Relaxed structures from a DFT study of interstitial H in amorphous InGaZnO4

They can include metastable forms and reference structures, such as a clean host or a free molecule. Learned potentials proposed many of the starting structures, and made any amorphous part.

A periodic cell (Ga24HIn24O96Zn24, charge -1), relaxed in r2SCAN:
169
Lattice="12.8387 0 0 0 12.8387 0 0 0 12.8387" pbc="T T T"
O 2.471 6.041 0.163
In 12.674 12.567 0.202
O 6.659 3.717 0.391
O 9.794 6.575 0.377
In 6.562 12.197 0.357
O 0.202 9.572 0.465
O 9.95 9.695 0.542
O 7.097 9.989 0.499
Zn 2.978 10.517 0.54
Zn 11.392 2.792 0.612
In 8.469 8.184 0.611
In 0.814 7.635 0.663
In 1.635 2.345 0.857
Ga 5.217 2.727 0.888
Zn 9.418 11.544 0.865
O 2.821 8.516 1.017
O 5.425 0.947 1.126
O 5.005 6.149 1.116
O 1.605 11.775 1.343
O 4.77 11.136 1.405
Zn 8.374 3.617 1.461
O 12.624 1.52 1.614
Ga 3.433 5.22 1.615
O 11.208 11.924 1.599
Zn 11.651 9.981 1.73
Zn 10.951 6 1.848
O 7.984 12.289 1.951
O 1.927 4.026 2.123
O 10.556 4.027 2.054
Zn 4.205 12.75 2.251
O 2.675 1.237 2.432
O 12.777 6.718 2.359
O 4.595 3.65 2.452
In 6.216 9.897 2.456
O 7.619 8.199 2.557
Zn 6.097 6.732 2.696
O 7.542 2.356 2.837
O 7.594 5.194 2.766
Ga 3.103 8.136 2.854
Zn 11.685 0.397 3
Ga 1.707 12.51 3.001
O 2.86 6.299 3.085
Ga 8.296 0.741 3.219
O 4.886 8.416 3.191
O 10.093 6.692 3.476
O 1.709 9.078 3.544
O 11.32 9.351 3.544
O 10.125 1.394 3.623
In 0.796 5.232 3.605
Zn 9.347 8.44 3.64
In 3.004 2.855 3.675
Ga 10.667 3.199 3.682
In 6.299 3.801 3.712
Zn 12.822 8.151 3.823
O 3.201 11.934 3.996
Ga 8.783 5.655 4.116
O 0.339 12.776 4.127
O 12.359 3.621 4.302
O 5.387 5.706 4.359
O 6.081 10.597 4.396
O 9.35 3.974 4.755
O 8.194 12.698 4.816
O 4.385 1.988 4.941
O 2.338 4.383 4.882
Zn 2.227 10.294 4.912
Ga 3.593 5.78 4.97
O 0.089 6.654 5.039
Zn 5.065 9.002 5.136
O 8.988 9.503 5.156
Zn 4.167 0.066 5.403
O 3.403 7.509 5.478
In 10.944 10.077 5.535
Ga 7.067 11.487 5.647
Zn 9.76 0.688 5.726
O 8.187 6.321 5.729
O 6.702 3.747 5.775
O 10.963 12.101 5.793
O 0.596 10.375 6.03
O 3.696 10.053 6.223
In 0.102 12.415 6.247
In 12.533 3.241 6.344
Ga 8.46 3.333 6.261
In 6.19 6.092 6.42
O 5.841 12.78 6.413
O 10.677 2.403 6.516
O 6.109 8.173 6.523
Zn 8.004 8.739 6.6
In 4.811 3.056 6.665
O 0.657 1.5 6.763
O 4.249 5.077 6.755
Ga 12.774 6.486 6.805
O 2.773 12.707 6.931
O 8.415 1.576 6.999
O 0.721 4.79 7.197
O 7.396 10.602 7.25
Zn 9.334 6.071 7.321
In 3.05 8.209 7.34
O 11.388 9.022 7.265
Ga 6.837 0.861 7.666
O 11.233 5.913 7.693
O 0.962 7.749 7.676
Ga 3.307 11.141 7.668
Ga 2.057 1.262 7.912
O 3.111 2.721 7.858
O 8.705 4.247 7.858
Ga 0.222 9.757 7.909
O 8.742 7.728 8.138
O 6.014 2.429 8.21
Zn 5.986 9.733 8.266
O 12.537 11.571 8.265
In 2.419 4.604 8.357
In 9.995 2.296 8.495
O 2.153 9.925 8.482
O 6.255 6.006 8.653
O 2.956 6.514 8.831
O 4.553 8.529 8.879
Zn 10.333 8.739 8.854
O 4.562 11.209 8.979
O 11.914 3.173 9.143
Ga 11.749 5.025 9.242
O 7.125 0.095 9.286
In 7.002 3.923 9.357
Ga 4.718 6.748 9.39
O 10.307 0.492 9.513
O 1.365 0.764 9.53
Ga 1.081 7.564 9.618
Ga 11.374 11.84 9.63
O 12.712 9.007 9.695
O 0.514 5.799 9.791
O 9.989 10.546 9.802
In 7.875 7.315 10.04
O 7.075 9.387 10.023
Zn 5.342 12.667 10.027
O 8.714 2.735 10.114
In 8.064 11.306 10.116
Zn 3.527 9.856 10.185
O 2.227 3.666 10.339
O 3.968 1.016 10.649
O 5.318 3.875 10.64
O 10.645 5.331 10.647
In 0.149 2.117 10.68
O 9.764 7.977 10.662
O 7.73 5.317 10.84
Ga 2.423 0.02 10.913
Ga 3.842 2.881 10.94
O 4.555 6.496 11.175
O 1.949 8.084 11.192
Zn 0.669 9.912 11.345
O 6.096 11.43 11.347
O 12.077 11.361 11.329
In 9.484 1.252 11.417
Zn 9.255 4.258 11.419
O 2.4 11.088 11.371
Zn 10.736 9.678 11.552
In 1.2 5.067 11.674
Ga 10.913 6.858 11.732
Ga 6.193 9.445 11.746
O 11.505 1.249 11.915
H 11.741 8.333 11.854
O 4.39 9.212 11.853
O 8.587 12.34 12.027
O 1.413 0.923 12.138
O 6.98 7.623 12.052
In 6.058 5.446 12.194
Ga 3.512 7.585 12.27
O 0.24 3.398 12.391
O 12.511 6.208 12.525
O 9.468 2.909 12.796
O 3.597 3.048 12.808

A periodic cell (Ga24HIn24O96Zn24, charge -1), relaxed in HSE06:
169
Lattice="12.8387 0 0 0 12.8387 0 0 0 12.8387" pbc="T T T"
O 2.481 6.047 0.136
In 12.675 12.579 0.205
O 6.653 3.714 0.391
O 9.823 6.625 0.395
In 6.556 12.199 0.379
O 0.208 9.55 0.478
O 9.936 9.714 0.543
O 7.084 10.002 0.513
Zn 2.958 10.522 0.546
Zn 11.396 2.801 0.614
In 8.471 8.203 0.608
In 0.821 7.626 0.686
In 1.636 2.348 0.858
Ga 5.22 2.719 0.893
Zn 9.422 11.569 0.856
O 2.818 8.505 1.004
O 5.426 0.942 1.138
O 5.016 6.116 1.104
O 4.76 11.135 1.411
O 1.589 11.788 1.355
Zn 8.371 3.601 1.453
O 12.63 1.528 1.61
Ga 3.432 5.226 1.6
O 11.217 11.927 1.589
Zn 11.645 9.985 1.73
Zn 10.93 5.998 1.877
O 7.994 12.319 1.937
O 1.942 4.03 2.109
O 10.552 4.019 2.066
Zn 4.196 12.748 2.262
O 2.664 1.25 2.435
O 12.78 6.694 2.358
In 6.196 9.883 2.449
O 4.608 3.635 2.458
O 7.618 8.199 2.538
Zn 6.102 6.722 2.684
O 7.546 2.357 2.841
O 7.613 5.186 2.78
Ga 3.103 8.132 2.844
Zn 11.686 0.4 2.99
Ga 1.695 12.531 3.008
O 2.863 6.299 3.066
Ga 8.297 0.746 3.224
O 4.881 8.412 3.178
O 10.087 6.674 3.509
O 1.718 9.066 3.547
O 10.127 1.393 3.627
In 0.805 5.224 3.602
Zn 9.332 8.419 3.643
O 11.329 9.34 3.553
In 3.019 2.863 3.663
Ga 10.667 3.193 3.69
In 6.307 3.81 3.697
Zn 12.831 8.134 3.832
O 3.186 11.952 4
Ga 8.79 5.626 4.141
O 0.327 12.78 4.132
O 12.362 3.618 4.296
O 5.392 5.704 4.338
O 6.087 10.586 4.377
O 9.362 3.95 4.782
O 8.191 12.691 4.81
O 2.344 4.388 4.853
Zn 2.227 10.296 4.911
O 4.337 1.992 4.968
Ga 3.603 5.779 4.958
O 0.096 6.629 5.043
Zn 5.064 8.996 5.135
O 8.994 9.464 5.168
Zn 4.143 0.08 5.43
O 3.396 7.5 5.476
In 10.923 10.068 5.529
Ga 7.046 11.492 5.634
Zn 9.762 0.681 5.724
O 6.685 3.719 5.746
O 8.181 6.269 5.75
O 10.952 12.079 5.796
O 0.615 10.402 6.047
O 3.692 10.04 6.228
In 0.073 12.414 6.249
In 12.561 3.201 6.314
Ga 8.422 3.336 6.266
In 6.182 6.08 6.407
O 5.852 12.798 6.398
O 10.73 2.355 6.542
O 6.109 8.14 6.496
Zn 7.981 8.737 6.613
O 0.692 1.476 6.745
In 4.797 3.062 6.666
O 4.267 5.071 6.711
Ga 12.786 6.454 6.806
O 8.425 1.583 6.994
O 2.818 12.707 6.985
O 0.706 4.749 7.2
O 7.361 10.588 7.22
Zn 9.334 6.068 7.342
In 3.047 8.186 7.335
O 11.388 9.057 7.264
Ga 6.844 0.87 7.657
O 11.242 5.924 7.708
O 0.962 7.725 7.675
Ga 3.301 11.113 7.677
Ga 2.068 1.259 7.924
O 3.103 2.734 7.867
O 8.708 4.233 7.857
Ga 0.217 9.777 7.907
O 6.029 2.445 8.185
O 8.737 7.726 8.16
Zn 5.973 9.754 8.293
O 12.532 11.587 8.276
In 2.384 4.59 8.384
In 10.003 2.306 8.489
O 2.143 9.9 8.475
O 6.247 5.97 8.63
O 2.982 6.477 8.795
O 4.552 8.506 8.856
Zn 10.326 8.764 8.852
O 4.544 11.181 8.998
O 11.897 3.185 9.194
O 7.105 0.072 9.262
Ga 11.752 5.034 9.253
In 6.998 3.931 9.351
Ga 4.727 6.729 9.369
O 10.325 0.519 9.525
O 1.36 0.793 9.544
Ga 1.058 7.575 9.605
Ga 11.368 11.852 9.638
O 12.701 9.014 9.685
O 0.531 5.798 9.784
O 9.972 10.575 9.808
O 7.08 9.411 10.035
Zn 5.329 12.646 10.03
O 8.715 2.741 10.102
In 7.889 7.341 10.065
Zn 3.49 9.818 10.189
In 8.058 11.331 10.151
O 2.243 3.678 10.355
O 3.959 1.012 10.646
O 5.33 3.856 10.647
In 0.134 2.117 10.696
O 10.652 5.367 10.651
O 9.767 8 10.674
O 7.718 5.336 10.83
Ga 2.41 0.028 10.919
Ga 3.847 2.874 10.948
O 1.989 8.114 11.127
O 4.58 6.506 11.16
O 12.075 11.372 11.336
In 9.493 1.278 11.412
Zn 9.258 4.274 11.386
Zn 0.655 9.912 11.352
O 2.389 11.098 11.374
O 6.114 11.449 11.368
Zn 10.722 9.696 11.555
In 1.204 5.068 11.669
Ga 10.925 6.887 11.741
H 11.763 8.359 11.841
O 4.399 9.21 11.849
Ga 6.194 9.457 11.752
O 11.504 1.254 11.927
O 8.591 12.379 12.022
O 1.406 0.929 12.146
O 6.997 7.645 12.053
In 6.048 5.425 12.178
Ga 3.51 7.588 12.24
O 0.252 3.405 12.389
O 12.546 6.243 12.489
O 9.478 2.934 12.776
O 3.605 3.032 12.812

A periodic cell (Ga24HIn24O96Zn24, charge -1), relaxed in r2SCAN:
169
Lattice="12.8387 0 0 0 12.8387 0 0 0 12.8387" pbc="T T T"
In 7.105 0.227 0.028
O 2.428 6.056 0.146
In 12.549 12.573 0.132
O 12.648 9.363 0.166
O 9.819 6.497 0.423
O 6.686 3.847 0.478
O 7.224 9.97 0.529
Zn 2.901 10.531 0.504
Zn 11.32 2.804 0.578
In 0.822 7.63 0.69
In 1.577 2.343 0.825
Ga 5.181 2.886 0.82
In 8.442 8.101 0.763
O 9.976 9.523 0.908
O 5.499 1.119 1.014
O 2.743 8.527 0.974
O 4.944 6.226 1.094
Zn 9.329 11.258 1.325
O 1.369 11.623 1.344
O 12.545 1.542 1.537
Zn 8.446 3.688 1.47
Ga 3.396 5.241 1.606
O 4.473 11.039 1.556
O 11.179 11.891 1.611
Zn 4.239 0 1.843
Zn 11.785 9.989 1.815
O 7.951 12.371 1.931
Zn 10.872 5.996 1.979
O 1.896 3.998 2.106
O 10.495 4.035 2.12
O 2.682 1.146 2.33
O 12.735 6.651 2.308
O 4.555 3.694 2.44
In 6.15 10.037 2.373
Zn 6.062 6.803 2.705
O 7.577 8.249 2.667
O 7.619 5.268 2.82
Ga 3.102 8.165 2.828
O 7.583 2.392 2.859
Zn 11.704 0.424 2.965
Ga 1.736 12.397 2.97
O 2.809 6.32 3.058
O 4.873 8.473 3.144
Ga 8.31 0.773 3.264
O 1.674 9.066 3.495
In 2.984 2.787 3.625
In 0.756 5.19 3.617
O 10.07 6.744 3.58
O 11.362 9.363 3.596
O 10.134 1.381 3.65
Ga 10.622 3.195 3.736
In 6.299 3.85 3.66
Zn 9.318 8.509 3.689
Zn 12.821 8.109 3.826
O 3.067 11.852 4.128
O 0.348 12.797 4.071
Ga 8.764 5.695 4.223
O 12.332 3.584 4.304
O 5.363 5.733 4.321
O 6.174 10.547 4.397
O 9.337 3.995 4.829
O 2.315 4.344 4.828
O 8.263 12.624 4.808
O 4.323 1.94 4.936
Ga 3.548 5.778 4.915
Zn 2.281 10.211 4.929
O 0.086 6.635 5.032
Zn 5.122 8.995 5.107
O 9.051 9.48 5.297
Zn 4.147 0.01 5.384
O 3.445 7.529 5.419
In 11.031 10.016 5.608
Zn 9.812 0.63 5.742
O 6.646 3.749 5.739
Ga 7.115 11.446 5.665
O 8.162 6.364 5.837
O 11.016 12.034 5.883
O 0.633 10.314 5.999
In 0.19 12.377 6.18
In 12.528 3.199 6.344
Ga 8.381 3.292 6.265
O 3.769 10.019 6.273
In 6.12 6.075 6.395
O 5.851 12.706 6.383
O 10.695 2.299 6.533
In 4.739 3.069 6.633
O 6.132 8.181 6.564
O 0.708 1.468 6.712
O 4.157 5.082 6.661
Zn 8.058 8.63 6.687
Ga 12.55 6.787 6.784
O 8.368 1.534 6.968
O 2.845 12.685 7.022
O 11.636 8.636 7.075
O 0.513 4.827 7.245
In 3.168 8.144 7.329
O 7.448 10.578 7.344
Zn 9.226 6.014 7.486
Ga 6.772 0.846 7.656
O 1.103 7.698 7.653
Ga 3.387 11.11 7.723
O 3.053 2.748 7.843
O 11.146 6.032 7.767
Ga 2.058 1.244 7.928
O 8.674 4.178 7.856
Ga 0.375 9.681 7.86
O 5.951 2.409 8.171
O 12.717 11.499 8.222
In 2.278 4.61 8.302
O 8.832 7.731 8.347
Zn 5.975 9.652 8.317
In 9.965 2.188 8.497
O 6.143 5.8 8.538
O 2.225 9.872 8.5
O 2.987 6.444 8.847
O 4.603 8.423 8.915
Zn 10.675 8.546 8.878
O 10.188 10.428 8.976
O 11.872 3.118 9.123
Ga 11.819 4.984 9.127
O 4.618 11.114 9.071
O 7.119 0.006 9.239
In 6.975 3.901 9.334
Ga 4.753 6.633 9.402
In 8.344 11.183 9.368
O 10.166 0.31 9.468
O 1.314 0.766 9.532
Ga 11.401 11.748 9.46
Ga 1.208 7.482 9.58
O 12.711 8.856 9.639
O 0.581 5.73 9.738
O 8.689 2.672 10.082
O 7.106 9.517 10.127
Zn 5.389 12.593 10.124
Zn 3.499 9.725 10.231
O 2.226 3.64 10.32
In 8.063 7.507 10.275
O 10.648 5.307 10.532
O 3.935 0.993 10.592
In 0.084 2.101 10.673
O 5.393 3.776 10.737
O 7.779 5.377 10.726
Ga 2.391 0.014 10.895
Ga 3.841 2.86 10.901
O 10.099 8.156 10.914
O 2.108 8.161 11.074
O 4.585 6.444 11.191
Zn 0.667 9.887 11.211
O 12.03 11.296 11.212
Zn 9.246 4.207 11.287
O 2.357 11.075 11.367
In 9.294 1.139 11.474
O 9.143 11.176 11.52
In 1.229 5.047 11.633
Ga 10.868 6.675 11.749
O 6.01 11.718 11.712
O 11.385 1.206 11.831
Ga 6.193 9.857 11.813
O 4.485 9.22 11.897
Zn 10.706 9.854 11.853
H 8.406 10.785 12.017
O 1.351 0.893 12.136
O 7.086 7.53 12.141
In 6.164 5.52 12.197
O 12.601 6.479 12.215
Ga 3.601 7.581 12.297
O 0.176 3.436 12.361
O 9.495 3.022 12.759
O 3.537 3.072 12.775

A periodic cell (Ga24HIn24O96Zn24, charge -1), relaxed in HSE06:
169
Lattice="12.8387 0 0 0 12.8387 0 0 0 12.8387" pbc="T T T"
In 7.122 0.242 0.007
O 2.43 6.054 0.132
In 12.554 12.58 0.149
O 12.676 9.344 0.187
O 9.844 6.522 0.416
O 6.684 3.864 0.468
O 7.191 9.945 0.534
Zn 2.877 10.529 0.527
Zn 11.331 2.816 0.583
In 0.826 7.61 0.701
In 1.583 2.343 0.832
Ga 5.195 2.892 0.823
In 8.447 8.103 0.754
O 9.965 9.53 0.899
O 5.518 1.125 0.987
O 2.74 8.511 0.968
O 4.948 6.201 1.082
Zn 9.348 11.289 1.275
Zn 8.45 3.69 1.444
O 1.373 11.648 1.36
O 12.559 1.548 1.542
Ga 3.398 5.243 1.595
O 4.463 11.046 1.562
O 11.195 11.886 1.609
Zn 4.25 0.017 1.812
Zn 11.771 9.981 1.809
O 7.977 12.4 1.896
Zn 10.868 5.993 1.979
O 1.914 3.997 2.107
O 10.507 4.025 2.126
O 2.692 1.158 2.338
O 12.754 6.631 2.322
O 4.576 3.682 2.448
In 6.128 10.022 2.365
O 7.58 8.232 2.645
Zn 6.066 6.792 2.69
O 7.59 2.393 2.844
O 7.643 5.253 2.826
Ga 3.11 8.155 2.819
Zn 11.711 0.426 2.96
Ga 1.741 12.421 2.985
O 2.82 6.316 3.05
O 4.873 8.47 3.137
Ga 8.315 0.776 3.249
O 1.696 9.052 3.508
O 10.139 1.381 3.648
In 3.003 2.803 3.62
In 6.319 3.854 3.646
In 0.765 5.187 3.63
O 10.073 6.721 3.594
O 11.388 9.342 3.597
Ga 10.625 3.19 3.739
Zn 9.291 8.47 3.696
Zn 0.009 8.092 3.826
O 3.054 11.867 4.147
O 0.344 12.799 4.078
Ga 8.777 5.664 4.235
O 12.334 3.591 4.309
O 5.38 5.734 4.305
O 6.193 10.528 4.382
O 9.349 3.97 4.847
O 2.317 4.355 4.818
O 8.252 12.627 4.79
Ga 3.57 5.778 4.904
Zn 2.278 10.223 4.933
O 4.282 1.952 4.964
O 0.091 6.627 5.063
Zn 5.124 8.989 5.11
O 9.069 9.449 5.296
Zn 4.126 0.032 5.41
O 3.457 7.521 5.423
In 11.023 10.03 5.564
Zn 9.805 0.628 5.731
O 6.639 3.72 5.708
Ga 7.101 11.454 5.654
O 8.16 6.326 5.841
O 11.007 12.025 5.868
O 0.641 10.344 6.023
In 0.161 12.383 6.182
In 12.549 3.147 6.319
Ga 8.354 3.293 6.269
O 3.764 10.005 6.282
In 6.122 6.078 6.384
O 5.862 12.718 6.37
O 10.736 2.249 6.559
In 4.735 3.08 6.636
O 4.19 5.08 6.622
O 6.149 8.171 6.554
O 0.75 1.439 6.695
Zn 8.06 8.646 6.699
Ga 12.468 6.928 6.767
O 8.376 1.537 6.962
O 11.622 8.696 7.069
O 2.899 12.695 7.078
In 3.142 8.131 7.318
O 7.437 10.581 7.335
O 0.443 4.688 7.394
Zn 9.228 6.011 7.498
Ga 6.779 0.852 7.645
O 1.081 7.704 7.654
Ga 3.393 11.094 7.731
O 8.672 4.174 7.848
O 11.156 6.075 7.754
Ga 2.074 1.248 7.943
O 3.06 2.758 7.856
Ga 0.372 9.729 7.88
O 5.969 2.421 8.146
O 12.681 11.525 8.236
Zn 5.964 9.636 8.311
In 2.254 4.585 8.356
O 8.826 7.733 8.359
In 9.966 2.186 8.496
O 6.124 5.779 8.519
O 2.214 9.875 8.499
O 2.986 6.422 8.802
O 4.582 8.404 8.883
Zn 10.655 8.572 8.891
O 10.153 10.449 9.023
Ga 11.883 4.967 9.053
O 4.616 11.091 9.082
O 11.818 3.101 9.204
O 7.101 12.834 9.222
In 6.968 3.905 9.328
Ga 4.74 6.621 9.377
In 8.306 11.178 9.392
O 10.169 0.336 9.499
O 1.311 0.796 9.546
Ga 11.376 11.763 9.488
Ga 1.191 7.496 9.571
O 12.704 8.876 9.633
O 0.592 5.752 9.766
O 8.68 2.683 10.062
O 7.095 9.508 10.134
Zn 5.375 12.584 10.123
Zn 3.485 9.719 10.23
O 2.248 3.661 10.347
In 8.073 7.509 10.285
O 10.684 5.34 10.473
O 3.925 0.992 10.601
In 0.05 2.085 10.697
O 5.399 3.767 10.735
O 7.777 5.386 10.698
Ga 2.377 0.023 10.902
Ga 3.847 2.86 10.918
O 10.1 8.155 10.917
O 2.114 8.162 11.048
Zn 9.287 4.233 11.214
O 4.597 6.454 11.172
Zn 0.654 9.892 11.228
O 12.011 11.296 11.234
O 2.344 11.085 11.37
In 9.293 1.194 11.479
In 1.217 5.045 11.64
O 9.095 11.162 11.554
Ga 10.883 6.668 11.73
O 6.027 11.728 11.711
Ga 6.175 9.87 11.813
Zn 10.675 9.862 11.842
O 11.377 1.196 11.865
O 4.483 9.211 11.885
H 8.37 10.745 12.041
O 1.342 0.894 12.147
O 7.115 7.502 12.143
In 6.166 5.519 12.174
O 12.601 6.465 12.241
Ga 3.59 7.577 12.27
O 0.194 3.426 12.364
O 9.52 3.075 12.724
O 3.548 3.062 12.788
